Relaxed surfaces of Hf2N (Pnnm)

Miller indices refer to the conventional cell with roughly a = 5.2 Å, b = 5.5 Å, c = 3.2 Å. A slab's termination, or an adsorbate's site, needn't be the most stable one. Unless it was free, the lattice is the bulk crystal's, which may come from another functional.

A (120) slab with Hf2 beyond the crystal's formula (20 Hf and 9 N atoms), relaxed in r2SCAN:
29
Lattice="3.2291 0 0 0 11.7335 0 0 0 25.3019" pbc="T T F"
Hf 0 5.04 7.682
N 0 9.334 7.678
Hf 1.615 10.767 7.65
Hf 0 1.783 8.045
Hf 1.615 7.746 8.053
N 1.615 5.651 8.96
Hf 1.615 3.59 9.96
Hf 0 9.54 10.043
N 0 2.033 10.218
Hf 0 6.276 10.416
Hf 1.615 0.51 10.464
N 1.615 10.184 11.442
Hf 0 2.372 12.444
Hf 1.615 8.132 12.404
N 0 6.598 12.651
Hf 1.615 5.063 12.898
Hf 0 10.824 12.858
N 1.615 3.011 13.86
Hf 1.615 0.952 14.838
Hf 0 6.919 14.885
N 0 11.162 15.084
Hf 0 3.656 15.259
Hf 1.615 9.605 15.342
N 1.615 7.544 16.342
Hf 1.615 5.449 17.249
Hf 0 11.412 17.257
N 0 3.861 17.624
Hf 0 8.156 17.62
Hf 1.615 2.429 17.652

A (120) slab with Hf12 beyond the crystal's formula (40 Hf and 14 N atoms), relaxed in r2SCAN:
54
Lattice="3.2291 0 0 0 23.4671 0 0 0 25.3019" pbc="T T F"
Hf 1.615 10.932 7.622
Hf 1.615 22.665 7.622
Hf 0 5.043 7.681
Hf 0 16.777 7.681
Hf 0 1.755 8.034
Hf 0 13.489 8.034
Hf 1.615 7.686 8.088
Hf 1.615 19.42 8.088
N 1.615 5.635 8.99
N 1.615 17.368 8.99
Hf 1.615 3.595 9.975
Hf 0 9.538 10.022
Hf 1.615 15.329 9.975
Hf 0 21.272 10.022
N 0 2.028 10.208
N 0 13.762 10.208
Hf 0 6.258 10.427
Hf 0 17.992 10.427
Hf 1.615 0.507 10.495
Hf 1.615 12.241 10.495
N 1.615 10.18 11.43
N 1.615 21.914 11.43
Hf 0 2.382 12.448
Hf 1.615 8.137 12.389
Hf 0 14.116 12.448
Hf 1.615 19.87 12.389
N 0 6.598 12.651
N 0 18.331 12.651
Hf 1.615 5.059 12.913
Hf 0 10.813 12.854
Hf 1.615 16.792 12.913
Hf 0 22.547 12.854
N 1.615 3.015 13.872
N 1.615 14.749 13.872
Hf 1.615 0.954 14.807
Hf 1.615 12.688 14.807
Hf 0 6.937 14.875
Hf 0 18.671 14.875
N 0 11.167 15.094
N 0 22.901 15.094
Hf 0 3.657 15.28
Hf 1.615 9.6 15.327
Hf 0 15.391 15.28
Hf 1.615 21.334 15.327
N 1.615 7.561 16.312
N 1.615 19.294 16.312
Hf 1.615 5.509 17.214
Hf 1.615 17.243 17.214
Hf 0 11.44 17.268
Hf 0 23.173 17.268
Hf 0 8.152 17.621
Hf 0 19.885 17.621
Hf 1.615 2.264 17.68
Hf 1.615 13.997 17.68

A (120) slab with Hf8 beyond the crystal's formula (40 Hf and 16 N atoms), relaxed in r2SCAN:
56
Lattice="6.4583 0 0 0 11.7335 0 0 0 25.3019" pbc="T T F"
Hf 0 5.03 7.688
Hf 3.229 5.042 7.675
N 0 9.296 7.675
Hf 1.563 10.857 7.66
Hf 4.895 10.857 7.66
Hf 0 1.746 8.036
Hf 3.229 1.754 8.04
Hf 1.535 7.709 8.064
Hf 4.923 7.709 8.064
N 1.624 5.636 8.975
N 4.834 5.636 8.975
Hf 1.617 3.589 9.966
Hf 4.842 3.589 9.966
Hf 0 9.53 10.035
Hf 3.229 9.538 10.005
N 0 2.029 10.214
N 3.229 2.026 10.216
Hf 0 6.258 10.419
Hf 3.229 6.274 10.416
Hf 1.612 0.508 10.486
Hf 4.847 0.508 10.486
N 1.61 10.188 11.442
N 4.849 10.188 11.442
Hf 3.229 2.38 12.445
Hf 1.614 8.134 12.398
Hf 4.844 8.134 12.398
Hf 0 2.384 12.454
N 3.229 6.597 12.646
N 0 6.598 12.656
Hf 3.229 10.812 12.848
Hf 1.615 5.061 12.904
Hf 4.843 5.061 12.904
Hf 0 10.816 12.857
N 1.62 3.007 13.86
N 4.839 3.007 13.86
Hf 1.617 0.954 14.816
Hf 4.841 0.954 14.816
Hf 0 6.922 14.886
Hf 3.229 6.937 14.882
N 0 11.17 15.086
N 3.229 11.166 15.088
Hf 0 3.658 15.297
Hf 3.229 3.665 15.267
Hf 1.612 9.606 15.336
Hf 4.846 9.606 15.336
N 1.605 7.559 16.327
N 4.853 7.559 16.327
Hf 1.694 5.486 17.238
Hf 4.765 5.486 17.238
Hf 0 11.442 17.262
Hf 3.229 11.449 17.265
Hf 1.666 2.339 17.641
Hf 4.792 2.339 17.641
N 3.229 3.899 17.627
Hf 0 8.153 17.627
Hf 3.229 8.166 17.614

A (120) slab with Hf8 beyond the crystal's formula (40 Hf and 16 N atoms), relaxed in r2SCAN:
56
Lattice="6.4583 0 0 0 11.7335 0 0 0 25.3019" pbc="T T F"
Hf 4.844 10.746 7.649
Hf 3.261 5.031 7.659
Hf 6.426 5.031 7.659
N 0 9.309 7.686
N 3.229 9.309 7.686
Hf 1.615 10.756 7.66
Hf 1.615 7.735 8.035
Hf 3.244 1.728 8.052
Hf 6.443 1.728 8.052
Hf 4.844 7.715 8.063
N 4.844 5.655 8.963
Hf 1.615 3.593 9.933
Hf 4.844 3.598 9.95
Hf 3.23 9.552 10.048
Hf 6.458 9.552 10.048
N 3.237 2.031 10.215
N 6.451 2.031 10.215
Hf 3.27 6.268 10.427
Hf 6.418 6.268 10.427
Hf 1.615 0.506 10.472
Hf 4.844 0.503 10.486
N 1.615 10.184 11.455
N 4.844 10.173 11.459
Hf 0.006 2.376 12.438
Hf 3.223 2.376 12.438
Hf 1.615 8.121 12.411
Hf 4.844 8.118 12.406
N 0.019 6.598 12.651
N 3.21 6.598 12.651
Hf 1.615 5.075 12.891
Hf 4.844 5.077 12.896
Hf 0.006 10.819 12.864
Hf 3.223 10.819 12.864
N 1.615 3.012 13.847
N 4.844 3.023 13.843
Hf 1.615 0.955 14.83
Hf 4.844 0.958 14.816
Hf 3.27 6.927 14.875
Hf 6.418 6.927 14.875
N 3.237 11.165 15.087
N 6.451 11.165 15.087
Hf 3.23 3.643 15.254
Hf 6.458 3.643 15.254
Hf 1.615 9.602 15.368
Hf 4.844 9.597 15.352
N 4.844 7.54 16.339
Hf 4.844 5.48 17.239
Hf 3.244 11.467 17.25
Hf 6.443 11.467 17.25
Hf 1.615 5.461 17.267
Hf 1.615 2.439 17.642
N 0 3.887 17.616
N 3.229 3.887 17.616
Hf 3.261 8.165 17.643
Hf 6.426 8.165 17.643
Hf 4.844 2.449 17.653

A (120) slab with Hf6 beyond the crystal's formula (38 Hf and 16 N atoms), relaxed in r2SCAN:
54
Lattice="3.2291 0 0 0 23.4671 0 0 0 25.3019" pbc="T T F"
Hf 0 4.984 7.607
N 0 21.011 7.705
Hf 1.615 22.448 7.667
Hf 0 16.683 7.78
Hf 0 1.724 8.022
Hf 1.615 7.529 7.955
Hf 1.615 19.437 8.1
Hf 0 13.536 8.296
N 1.615 5.578 8.935
N 1.615 17.373 9.041
Hf 1.615 3.555 9.921
Hf 0 9.512 9.923
Hf 1.615 15.375 10.126
Hf 0 21.25 10.073
N 0 1.996 10.196
Hf 0 6.239 10.361
N 0 13.842 10.4
Hf 1.615 0.485 10.463
Hf 1.615 12.302 10.545
Hf 0 18.028 10.492
N 1.615 10.159 11.209
N 1.615 21.913 11.468
Hf 1.615 8.109 12.286
Hf 0 2.365 12.421
Hf 1.615 19.883 12.463
N 0 6.576 12.578
Hf 0 14.174 12.561
Hf 0 10.755 12.741
N 0 18.353 12.724
Hf 1.615 5.045 12.839
Hf 0 22.563 12.881
Hf 1.615 16.82 13.016
N 1.615 3.016 13.834
N 1.615 14.77 14.093
Hf 1.615 0.977 14.839
Hf 0 6.901 14.81
Hf 1.615 12.627 14.757
N 0 11.086 14.902
Hf 0 18.69 14.941
N 0 22.933 15.106
Hf 0 3.679 15.229
Hf 1.615 9.554 15.176
Hf 0 15.417 15.379
Hf 1.615 21.373 15.381
N 1.615 7.556 16.261
N 1.615 19.35 16.367
Hf 0 11.393 17.006
Hf 1.615 5.492 17.202
Hf 1.615 17.4 17.347
Hf 0 23.205 17.28
Hf 0 8.246 17.522
Hf 1.615 2.481 17.635
N 0 3.918 17.597
Hf 0 19.944 17.694

A (120) slab with Hf6 beyond the crystal's formula (42 Hf and 18 N atoms), relaxed in r2SCAN:
60
Lattice="3.2291 0 0 0 23.4671 0 0 0 29.1392" pbc="T T F"
Hf 0 1.086 7.934
Hf 1.615 3.537 9.521
Hf 0 9.605 9.565
N 0 13.905 9.578
Hf 1.615 15.342 9.557
Hf 0 21.416 9.577
N 0 2.11 9.782
Hf 0 6.318 9.929
Hf 0 18.079 9.93
Hf 1.615 12.322 9.953
Hf 1.615 0.535 10.247
N 1.615 10.217 10.842
N 1.615 21.904 10.905
Hf 1.615 8.151 11.829
Hf 1.615 19.868 11.846
Hf 0 14.125 11.941
Hf 0 2.447 12.025
N 0 6.595 12.095
N 0 18.331 12.118
Hf 0 10.837 12.298
Hf 1.615 5.08 12.377
Hf 1.615 16.818 12.381
Hf 0 22.509 12.426
N 1.615 3.053 13.419
N 1.615 14.772 13.356
Hf 1.615 0.971 14.342
Hf 0 6.944 14.323
Hf 1.615 12.719 14.26
Hf 0 18.698 14.358
N 0 11.172 14.52
N 0 22.922 14.619
Hf 0 3.683 14.816
Hf 1.615 9.656 14.797
Hf 0 15.396 14.781
Hf 1.615 21.375 14.879
N 1.615 7.575 15.72
N 1.615 19.322 15.783
Hf 0 11.586 16.713
Hf 1.615 5.547 16.762
Hf 1.615 17.276 16.758
Hf 0 23.258 16.841
N 0 4.032 17.045
N 0 15.763 17.021
Hf 0 8.181 17.114
Hf 0 19.969 17.199
Hf 1.615 2.476 17.311
Hf 1.615 14.226 17.293
N 1.615 12.191 18.235
N 1.615 0.41 18.297
Hf 1.615 10.092 18.892
Hf 0 4.31 19.21
Hf 0 16.015 19.209
Hf 1.615 21.772 19.186
N 0 8.517 19.357
Hf 0 1.022 19.574
Hf 1.615 7.091 19.618
Hf 0 12.678 19.562
Hf 1.615 18.753 19.582
N 0 20.19 19.561
Hf 0 9.542 21.205

A (120) slab with Hf12 beyond the crystal's formula (40 Hf and 14 N atoms), relaxed in r2SCAN:
54
Lattice="6.4583 0 0 0 11.7335 0 0 0 25.3019" pbc="T T F"
Hf 3.277 5.027 7.644
Hf 6.424 5.012 7.657
N 6.457 9.248 7.698
Hf 1.564 10.818 7.667
Hf 4.884 10.823 7.661
Hf 3.243 1.695 8.042
Hf 6.447 1.684 8.041
Hf 1.547 7.68 8.085
Hf 4.937 7.662 8.072
N 4.836 5.626 8.985
Hf 1.621 3.594 9.936
Hf 4.841 3.588 9.957
Hf 0.002 9.541 10.041
Hf 3.228 9.546 10.015
N 3.235 2.024 10.212
N 6.455 2.025 10.207
Hf 6.411 6.245 10.436
Hf 3.272 6.265 10.425
Hf 1.613 0.504 10.494
Hf 4.847 0.498 10.502
N 1.608 10.186 11.456
N 4.849 10.176 11.457
Hf 0.005 2.389 12.444
Hf 3.224 2.382 12.436
Hf 1.613 8.125 12.402
Hf 4.847 8.119 12.4
N 3.208 6.598 12.642
N 0.021 6.598 12.66
Hf 1.616 5.071 12.9
Hf 4.841 5.076 12.902
Hf 0.005 10.813 12.866
Hf 3.224 10.806 12.858
N 1.621 3.009 13.846
N 4.839 3.019 13.845
Hf 1.616 0.957 14.808
Hf 4.84 0.964 14.8
Hf 6.415 6.93 14.877
Hf 3.277 6.951 14.866
N 3.232 11.17 15.095
N 6.453 11.172 15.09
Hf 0.001 3.649 15.287
Hf 3.227 3.654 15.261
Hf 4.846 9.607 15.345
Hf 1.608 9.601 15.366
N 4.852 7.569 16.317
Hf 1.682 5.515 17.217
Hf 4.751 5.533 17.23
Hf 3.24 11.511 17.261
Hf 6.444 11.5 17.26
Hf 1.666 2.377 17.635
Hf 4.804 2.372 17.641
N 3.23 3.947 17.603
Hf 3.263 8.184 17.644
Hf 6.411 8.168 17.658

A (120) slab (40 Hf and 20 N atoms), relaxed in r2SCAN:
60
Lattice="3.2291 0 0 0 23.4671 0 0 0 27.1286" pbc="T T F"
N 1.615 0.898 8.272
N 0 20.965 8.548
Hf 0 5.102 8.599
N 0 9.373 8.582
Hf 1.615 10.808 8.558
Hf 0 16.722 8.606
Hf 1.615 22.351 8.555
Hf 0 1.98 8.821
Hf 1.615 7.805 8.959
Hf 0 13.535 8.958
Hf 1.615 19.389 8.975
N 1.615 5.72 9.86
N 1.615 17.346 9.9
Hf 1.615 3.669 10.915
Hf 1.615 15.315 10.897
N 0 2.066 11.003
Hf 0 9.562 10.951
Hf 0 21.242 10.979
N 0 13.764 11.141
Hf 1.615 0.496 11.336
Hf 0 6.318 11.325
Hf 0 17.993 11.349
Hf 1.615 12.25 11.377
N 1.615 10.193 12.351
N 1.615 21.933 12.351
Hf 0 2.331 13.334
Hf 1.615 8.144 13.312
Hf 1.615 19.875 13.341
Hf 0 14.1 13.364
N 0 6.609 13.555
N 0 18.32 13.574
Hf 1.615 5.054 13.788
Hf 0 10.828 13.765
Hf 1.615 16.785 13.817
Hf 0 22.598 13.794
N 1.615 2.996 14.777
N 1.615 14.735 14.778
Hf 1.615 0.965 15.793
Hf 0 6.936 15.78
Hf 1.615 12.679 15.752
Hf 0 18.611 15.803
N 0 11.164 15.988
Hf 0 3.687 16.149
N 0 22.863 16.126
Hf 1.615 9.614 16.232
Hf 0 15.367 16.178
Hf 1.615 21.26 16.213
N 1.615 7.583 17.229
N 1.615 19.209 17.268
Hf 1.615 5.539 18.153
Hf 0 11.394 18.171
Hf 1.615 17.124 18.17
Hf 0 22.949 18.308
Hf 0 8.207 18.523
N 0 15.556 18.547
Hf 0 19.827 18.53
Hf 1.615 2.578 18.574
N 0 3.963 18.581
Hf 1.615 14.121 18.571
N 1.615 0.564 18.856
